Relaxed crystal structures

K3CrO4 (I-42m), relaxed in r2SCAN+U:
{"group": "I-42m", "cell": {"a": 6.461, "c": 6.972}, "sites": [["K", "2a", 0, 0, 0], ["K", "4d", 0, 0.5, 0.25], ["Cr", "2b", 0, 0, 0.5], ["O", "8i", 0.1561, 0.1561, 0.3661]]}

K2CrO4 (Fd-3m), relaxed in r2SCAN+U:
{"group": "Fd-3m", "origin": 2, "cell": {"a": 9.678}, "sites": [["K", "16d", 0.5, 0.5, 0.5], ["Cr", "8a", 0.125, 0.125, 0.125], ["O", "32e", 0.2233, 0.2233, 0.2233]]}

Ag2CrO4 (Fd-3m), relaxed in r2SCAN+U:
{"group": "Fd-3m", "origin": 2, "cell": {"a": 8.992}, "sites": [["Ag", "16d", 0.5, 0.5, 0.5], ["Cr", "8a", 0.125, 0.125, 0.125], ["O", "32e", 0.2314, 0.2314, 0.2314]]}

Au2CrO4 (I41/amd), relaxed in r2SCAN+U:
{"group": "I4_1/amd", "origin": 2, "cell": {"a": 7.943, "c": 7.479}, "sites": [["Au", "8d", 0, 0, 0.5], ["Cr", "4a", 0, 0.75, 0.125], ["O", "16h", 0, 0.5789, 0.2504]]}

BaCrO4 (I41/amd), relaxed in r2SCAN+U:
{"group": "I4_1/amd", "origin": 2, "cell": {"a": 7.87, "c": 6.85}, "sites": [["Ba", "4a", 0, 0.75, 0.125], ["Cr", "4b", 0, 0.25, 0.375], ["O", "16h", 0, 0.0837, 0.2301]]}

Cr2O5 (I213), relaxed in r2SCAN+U:
{"group": "I2_13", "cell": {"a": 9.143}, "sites": [["Cr", "8a", 0.0923, 0.0923, 0.0923], ["O", "8a", -0.0062, -0.0062, -0.0062], ["O", "12b", 0.1478, 0, 0.25]]}

RaCrO4 (I41/amd), relaxed in r2SCAN+U:
{"group": "I4_1/amd", "origin": 2, "cell": {"a": 5.36, "c": 13.786}, "sites": [["Ra", "4a", 0, 0.75, 0.125], ["Cr", "4b", 0, 0.25, 0.375], ["O", "16h", 0, 0.0021, 0.6922]]}

KAgCrO4 (Imma), relaxed in r2SCAN+U:
{"group": "Imma", "cell": {"a": 7.713, "b": 6.403, "c": 8.881}, "sites": [["Ag", "4a", 0, 0, 0], ["K", "4d", 0.25, 0.25, 0.75], ["Cr", "4e", 0, 0.25, 0.3425], ["O", "8h", 0, 0.0346, 0.2343], ["O", "8i", 0.172, 0.25, 0.447]]}

KNaCrO4 (Imma), relaxed in r2SCAN+U:
{"group": "Imma", "cell": {"a": 6.339, "b": 6.807, "c": 9.286}, "sites": [["Na", "4a", 0, 0, 0], ["K", "4d", 0.25, 0.25, 0.75], ["Cr", "4e", 0, 0.25, 0.3684], ["O", "8h", 0, 0.0549, 0.2651], ["O", "8i", 0.2146, 0.25, 0.4704]]}

Ag2CrO4 (I-42d), relaxed in r2SCAN+U:
{"group": "I-42d", "cell": {"a": 8.385, "c": 5.668}, "sites": [["Ag", "8d", 0.1573, 0.25, 0.125], ["Cr", "4b", 0, 0, 0.5], ["O", "16e", 0.3506, 0.4408, 0.1694]]}

SrCrO4 (P6222), relaxed in r2SCAN+U:
{"group": "P6_222", "cell": {"a": 7.554, "c": 6.692}, "sites": [["Sr", "3c", 0.5, 0, 0], ["Cr", "3d", 0.5, 0, 0.5], ["O", "12k", 0.4477, 0.1409, 0.3526]]}

LaCrO4 (P6222), relaxed in r2SCAN+U:
{"group": "P6_222", "cell": {"a": 7.383, "c": 6.673}, "sites": [["La", "3c", 0.5, 0, 0], ["Cr", "3d", 0.5, 0, 0.5], ["O", "12k", 0.438, 0.1379, 0.3397]]}

Sr2CrO4 (Fd-3m), relaxed in r2SCAN+U:
{"group": "Fd-3m", "origin": 2, "cell": {"a": 9.437}, "sites": [["Sr", "16d", 0.5, 0.5, 0.5], ["Cr", "8a", 0.125, 0.125, 0.125], ["O", "32e", 0.2358, 0.2358, 0.2358]]}

BiCrO4 (P6222), relaxed in r2SCAN+U:
{"group": "P6_222", "cell": {"a": 7.219, "c": 6.669}, "sites": [["Bi", "3c", 0.5, 0, 0], ["Cr", "3d", 0.5, 0, 0.5], ["O", "12k", 0.4387, 0.1435, 0.3411]]}

CaCrO4 (I41/amd), relaxed in r2SCANh:
{"group": "I4_1/amd", "origin": 2, "cell": {"a": 7.214, "c": 6.242}, "sites": [["Ca", "4a", 0, 0.75, 0.125], ["Cr", "4b", 0, 0.25, 0.375], ["O", "16h", 0, 0.0708, 0.216]]}
